Relaxed structures: F-43m AlP(110) on P2/c Lu2WO6(100)

3 cells of AlP(110) on 1 of Lu2WO6(100), with [001] along [010]; the film is strained by −4.2% and −4.7% in the plane and +3.1% along its normal. The learned potential PET-MAD placed the film on the substrate, for up to three pairs of terminations. DFT then relaxed up to 6 Å on each side of the interface, with the rest of the substrate held and the rest of the film rigid, and the same atoms of each slab alone.

The interface (30 Al, 24 Lu, 72 O, 30 P and 12 W atoms), relaxed in r2SCAN+rVV10:
168
Lattice="5.2086 0 0 0 11.1055 0 0 0 56" pbc="T T F"
O 4.794 1.45 7.261
O 4.37 4.449 7.507
Lu 0.748 3.287 7.624
O 1.747 5.357 8.088
O 2.905 10.811 8.083
W 3.883 1.038 8.745
O 2.578 2.432 8.818
O 2.698 7.945 9.035
W 1.388 6.66 9.263
O 0.241 8.171 9.32
Lu 3.655 4.357 9.415
O 5.128 2.796 9.525
Lu 1.645 9.888 9.597
O 0.024 0.209 9.732
O 5.152 5.829 10.151
O 2.737 0.485 10.579
O 2.481 6.039 10.648
Lu 1.265 2.019 11.033
Lu 4.029 7.631 10.987
O 2.819 3.528 11.467
O 2.414 9.063 11.46
O 5.097 9.324 12.029
O 0.186 3.718 12.179
O 5.027 1.335 12.529
Lu 1.634 5.259 12.531
Lu 3.556 10.86 12.457
O 0.186 6.939 12.571
O 2.504 1.693 13.133
W 3.932 3.013 13.059
O 2.705 7.246 13.133
W 1.277 8.565 13.059
O 3.386 4.669 13.707
O 1.823 10.222 13.707
O 0.727 5.125 14.543
O 4.481 10.677 14.543
Lu 0.957 1.065 14.651
Lu 4.252 6.618 14.651
O 4.481 2.559 14.758
O 0.727 8.112 14.758
O 1.823 3.015 15.594
O 3.386 8.568 15.594
O 2.504 0.438 16.169
W 1.277 4.671 16.242
O 2.705 5.991 16.169
W 3.932 10.224 16.242
O 5.023 0.779 16.736
O 0.185 6.331 16.736
Lu 3.568 2.396 16.795
Lu 1.641 7.948 16.795
O 5.043 3.934 17.183
O 0.165 9.486 17.183
O 2.411 4.149 17.821
O 2.797 9.702 17.821
Lu 1.242 0.105 18.252
Lu 3.966 5.658 18.252
O 2.797 1.613 18.682
O 2.411 7.166 18.682
O 0.165 1.829 19.321
O 5.043 7.382 19.321
Lu 1.641 3.367 19.709
Lu 3.568 8.92 19.709
O 0.185 4.984 19.767
O 5.023 10.537 19.767
W 3.932 1.091 20.262
O 2.705 5.325 20.335
W 1.277 6.644 20.262
O 2.504 10.878 20.335
O 3.386 2.748 20.91
O 1.823 8.301 20.91
O 0.727 3.204 21.746
O 4.481 8.757 21.746
Lu 4.252 4.697 21.853
Lu 0.957 10.25 21.853
O 4.481 0.638 21.961
O 0.727 6.191 21.961
O 1.823 1.094 22.796
O 3.386 6.647 22.796
W 1.272 2.748 23.444
O 2.697 4.077 23.366
W 3.921 8.311 23.446
O 2.499 9.608 23.375
O 0.177 4.43 23.932
O 5.022 9.944 23.938
Lu 3.561 0.469 23.994
Lu 1.623 6.048 23.965
O 5.014 2.028 24.337
O 0.107 7.555 24.475
O 2.405 2.203 25.006
O 2.759 7.771 25.029
Lu 3.938 3.74 25.417
Lu 1.172 9.255 25.554
O 2.372 5.24 25.811
O 2.787 10.777 25.884
O 0.12 10.972 26.507
O 4.96 5.449 26.628
O 0.256 3.042 26.841
Lu 1.641 1.384 26.932
Lu 3.516 7.031 26.897
O 4.933 8.647 27.171
W 1.314 4.735 27.396
O 2.474 8.957 27.436
W 3.84 10.191 27.446
O 2.754 3.419 27.486
O 3.432 0.824 28.035
O 1.86 6.309 28.039
Lu 4.463 2.6 28.73
O 0.832 1.227 28.972
O 0.771 4.252 29.167
P 3.222 10.03 30.184
Al 1.778 0.816 30.391
P 3.386 6.236 30.356
Al 1.795 4.543 30.657
Al 2.166 8.075 30.791
P 3.063 2.65 30.901
Al 4.384 10.048 32.362
P 0.607 0.721 32.466
Al 4.362 6.308 32.495
P 0.563 8.178 32.475
P 0.555 4.504 32.622
Al 4.469 2.595 32.681
Al 1.8 0.715 34.507
P 3.183 6.357 34.53
Al 1.782 8.19 34.519
P 3.218 9.998 34.454
P 3.156 2.588 34.599
Al 1.839 4.487 34.561
P 0.574 0.759 36.531
Al 4.415 2.61 36.531
P 0.574 4.461 36.531
Al 4.415 6.312 36.531
P 0.574 8.163 36.531
Al 4.415 10.014 36.531
Al 1.811 0.759 38.522
P 3.178 2.61 38.522
Al 1.811 4.461 38.522
P 3.178 6.312 38.522
Al 1.811 8.162 38.522
P 3.178 10.014 38.522
P 0.574 0.759 40.513
Al 4.415 2.61 40.513
P 0.574 4.461 40.513
Al 4.415 6.312 40.513
P 0.574 8.163 40.513
Al 4.415 10.014 40.513
Al 1.811 0.759 42.504
P 3.178 2.61 42.504
Al 1.811 4.461 42.504
P 3.178 6.312 42.504
Al 1.811 8.162 42.504
P 3.178 10.014 42.504
P 0.604 0.76 44.517
Al 4.439 2.611 44.46
P 0.604 4.462 44.517
Al 4.439 6.313 44.46
P 0.604 8.164 44.517
Al 4.439 10.015 44.46
P 3.178 2.61 46.438
P 3.178 6.312 46.438
P 3.178 10.014 46.438
Al 1.802 0.759 46.577
Al 1.802 4.461 46.577
Al 1.802 8.163 46.577
Al 4.831 2.611 48.049
Al 4.831 6.313 48.049
Al 4.831 10.015 48.049
P 0.759 0.759 48.7
P 0.759 4.461 48.7
P 0.759 8.163 48.7

The strained slab of F-43m AlP(110) alone (30 Al and 30 P atoms), relaxed in r2SCAN+rVV10:
60
Lattice="5.2086 0 0 0 11.1055 0 0 0 32" pbc="T T F"
P 3.33 2.6 6.787
P 3.33 6.302 6.787
P 3.33 10.004 6.786
Al 2.174 0.749 7.425
Al 2.174 4.452 7.425
Al 2.173 8.153 7.425
Al 4.362 2.6 8.913
Al 4.362 6.301 8.913
Al 4.362 10.003 8.913
P 0.537 0.749 9.052
P 0.537 4.45 9.052
P 0.537 8.152 9.053
Al 1.794 0.748 11.04
P 3.178 2.599 10.982
Al 1.794 4.45 11.04
P 3.178 6.301 10.982
Al 1.794 8.152 11.04
P 3.178 10.003 10.982
P 0.541 0.747 13.009
Al 4.382 2.597 13.009
P 0.541 4.449 13.009
Al 4.382 6.299 13.009
P 0.541 8.15 13.009
Al 4.382 10.001 13.009
Al 1.778 0.746 15
P 3.145 2.598 15
Al 1.778 4.448 15
P 3.145 6.299 15
Al 1.778 8.15 15
P 3.145 10.001 15
P 0.541 0.747 16.991
Al 4.382 2.597 16.991
P 0.541 4.449 16.991
Al 4.382 6.299 16.991
P 0.541 8.15 16.991
Al 4.382 10.001 16.991
Al 1.778 0.746 18.982
P 3.145 2.598 18.982
Al 1.778 4.448 18.982
P 3.145 6.299 18.982
Al 1.778 8.15 18.982
P 3.145 10.001 18.982
Al 4.406 2.599 20.938
Al 4.406 6.301 20.938
Al 4.406 10.003 20.938
P 0.571 0.748 20.995
P 0.571 4.45 20.995
P 0.571 8.152 20.995
P 3.146 2.597 22.917
P 3.146 6.299 22.917
P 3.146 10.001 22.917
Al 1.769 0.746 23.055
Al 1.769 4.448 23.055
Al 1.769 8.15 23.055
Al 4.798 2.599 24.527
Al 4.798 6.301 24.527
Al 4.798 10.003 24.527
P 0.726 0.747 25.178
P 0.726 4.449 25.178
P 0.726 8.15 25.178

The interface (30 Al, 24 Lu, 72 O, 30 P and 12 W atoms), relaxed in r2SCAN+rVV10:
168
Lattice="5.2086 0 0 0 11.1055 0 0 0 56" pbc="T T F"
O 4.827 1.663 7.302
O 0.632 6.899 7.27
Lu 1.063 3.224 7.886
O 3.104 10.812 8.096
O 2.074 5.017 8.319
W 4.008 1.035 8.804
O 2.671 2.423 8.864
W 1.251 6.793 8.859
O 2.709 7.952 8.949
O 5.172 2.927 9.573
O 0.294 8.325 9.601
Lu 1.792 9.831 9.629
O 0.232 0.312 9.706
Lu 3.547 4.454 9.812
O 5.096 5.864 9.848
O 2.907 0.546 10.584
O 2.461 6.074 10.72
Lu 4.005 7.578 11
Lu 1.265 1.981 11.136
O 2.772 3.5 11.548
O 2.453 9.113 11.527
O 0.137 3.743 12.18
O 5.092 9.329 12.155
Lu 1.642 5.328 12.539
Lu 3.568 10.828 12.549
O 5.039 1.336 12.6
O 0.17 6.928 12.612
W 3.932 3.013 13.125
W 1.277 8.565 13.125
O 2.504 1.693 13.198
O 2.705 7.246 13.198
O 3.386 4.669 13.773
O 1.823 10.222 13.773
O 0.727 5.125 14.609
O 4.481 10.677 14.609
Lu 0.957 1.065 14.716
Lu 4.252 6.618 14.716
O 4.481 2.559 14.824
O 0.727 8.112 14.824
O 1.823 3.015 15.659
O 3.386 8.568 15.659
O 2.504 0.438 16.234
O 2.705 5.991 16.234
W 1.277 4.671 16.308
W 3.932 10.224 16.308
O 5.023 0.779 16.802
O 0.185 6.331 16.802
Lu 3.568 2.396 16.861
Lu 1.641 7.948 16.861
O 5.043 3.934 17.249
O 0.165 9.486 17.249
O 2.411 4.149 17.887
O 2.797 9.702 17.887
Lu 1.242 0.105 18.318
Lu 3.966 5.658 18.318
O 2.797 1.613 18.748
O 2.411 7.166 18.748
O 0.165 1.829 19.386
O 5.043 7.382 19.386
Lu 1.641 3.367 19.774
O 0.185 4.984 19.833
Lu 3.568 8.92 19.774
O 5.023 10.537 19.833
W 3.932 1.091 20.327
W 1.277 6.644 20.327
O 2.705 5.325 20.401
O 2.504 10.878 20.401
O 3.386 2.748 20.976
O 1.823 8.301 20.976
O 0.727 3.204 21.811
O 4.481 8.757 21.811
Lu 4.252 4.697 21.919
Lu 0.957 10.25 21.919
O 4.481 0.638 22.026
O 0.727 6.191 22.026
O 1.823 1.094 22.862
O 3.386 6.647 22.862
O 2.503 9.561 23.449
W 1.258 2.745 23.502
O 2.682 4.101 23.478
W 3.952 8.293 23.51
O 0.155 4.443 24.04
O 5.053 9.941 23.952
Lu 3.597 0.441 24.059
Lu 1.641 6.043 24.059
O 5.018 2.054 24.424
O 0.188 7.557 24.426
O 2.408 2.24 25.063
O 2.824 7.687 25.155
Lu 3.884 3.77 25.518
Lu 1.282 9.275 25.52
O 2.8 10.81 25.837
O 2.144 5.268 26.106
O 0.161 11.002 26.4
Lu 1.695 1.32 26.808
O 4.751 5.382 26.918
O 0.097 2.936 27.014
O 4.961 8.537 26.959
Lu 3.36 7.13 27.166
O 2.588 3.321 27.541
O 2.585 9.11 27.532
W 1.099 4.603 27.599
W 4.121 10.201 27.567
O 3.416 0.795 28
O 1.564 6.125 28.559
Lu 4.008 2.659 28.941
O 0.038 10.332 29.023
O 0.629 3.792 29.303
P 2.852 8.562 30.337
Al 1.739 6.579 30.434
Al 1.218 10.261 30.415
P 2.468 1.186 30.614
P 3.178 4.787 30.61
Al 1.482 3.283 30.868
P 0.265 6.699 32.393
Al 3.925 8.475 32.426
Al 3.86 1.085 32.514
P 0.073 10.354 32.474
P 0.071 2.941 32.658
Al 4.08 4.886 32.712
Al 1.353 6.718 34.504
P 2.777 8.521 34.505
Al 1.331 10.339 34.494
P 2.736 1.073 34.562
Al 1.399 2.935 34.579
P 2.705 4.846 34.582
Al 3.976 1.113 36.538
P 0.135 2.964 36.537
Al 3.976 4.814 36.538
P 0.135 6.666 36.537
Al 3.976 8.516 36.538
P 0.135 10.367 36.537
P 2.74 1.113 38.528
Al 1.372 2.963 38.529
P 2.74 4.815 38.528
Al 1.372 6.665 38.529
P 2.74 8.517 38.528
Al 1.372 10.367 38.529
Al 3.976 1.113 40.52
P 0.135 2.964 40.519
Al 3.976 4.814 40.52
P 0.135 6.666 40.519
Al 3.976 8.516 40.52
P 0.135 10.367 40.519
P 2.74 1.113 42.51
Al 1.372 2.963 42.511
P 2.74 4.815 42.51
Al 1.372 6.665 42.511
P 2.74 8.517 42.51
Al 1.372 10.367 42.511
Al 4 1.114 44.466
P 0.166 2.965 44.523
Al 4 4.816 44.466
P 0.166 6.667 44.523
Al 4 8.518 44.466
P 0.166 10.369 44.523
P 2.74 1.113 46.445
P 2.74 4.814 46.445
P 2.74 8.516 46.445
Al 1.364 2.963 46.584
Al 1.364 6.665 46.584
Al 1.364 10.367 46.584
Al 4.392 1.114 48.055
Al 4.392 4.816 48.055
Al 4.392 8.518 48.055
P 0.32 2.964 48.706
P 0.32 6.666 48.706
P 0.32 10.367 48.706
